Relaxed structures: P63mc CdBr2(0001) [4H polytype] on Fm-3m CaF2(111)

1 cell of CdBr2(0001) on 1 of CaF2(111), with [1-210] along [10-1]; the film is strained by −3.8% and −3.8% in the plane and +3.8% along its normal. The learned potential PET-MAD placed the film on the substrate, for up to three pairs of terminations. DFT then relaxed up to 6 Å on each side of the interface, with the rest of the substrate held and the rest of the film rigid, and the same atoms of each slab alone.

The interface (8 Br, 6 Ca, 4 Cd and 12 F atoms), relaxed in r2SCAN+rVV10:
30
Lattice="3.8374 0 0 -1.9187 3.3233 0 0 0 56" pbc="T T F"
F 0.004 0.002 6.679
Ca 1.921 1.106 7.488
F 0.004 2.216 8.279
F 1.919 1.107 9.821
Ca -0.004 2.215 10.605
F 1.919 3.322 11.393
F 0 2.216 12.965
Ca 0 0 13.748
F 1.919 1.108 14.531
F 0 0 16.098
Ca 1.919 1.108 16.881
F 0 2.216 17.664
F 1.918 1.108 19.23
Ca 0 2.216 20.012
F 0 0.001 20.798
F -0.001 2.217 22.344
Ca -0.001 0.001 23.131
F 1.918 1.109 23.922
Br -0.002 0.013 26.528
Cd 1.917 1.121 28.154
Br -0.001 2.229 29.793
Br 0.002 0.011 33
Cd 0.002 2.226 34.643
Br 1.921 1.118 36.288
Br -0.006 0.015 39.544
Cd 1.913 1.122 41.188
Br -0.006 2.23 42.835
Br 0.001 0.01 46.048
Cd 0.002 2.226 47.682
Br 1.92 1.117 49.32

The strained slab of P63mc CdBr2(0001) [4H polytype] alone (8 Br and 4 Cd atoms), relaxed in r2SCAN+rVV10:
12
Lattice="3.8374 0 0 -1.9187 3.3233 0 0 0 35.84" pbc="T T F"
Br -0.001 0.015 6.515
Cd 1.918 1.123 8.157
Br 0 2.228 9.793
Br 0.003 0.01 13.005
Cd 0.004 2.225 14.648
Br 1.922 1.117 16.293
Br -0.004 0.014 19.549
Cd 1.914 1.121 21.192
Br -0.004 2.229 22.84
Br 0.002 0.009 26.053
Cd 0.003 2.225 27.687
Br 1.921 1.116 29.325
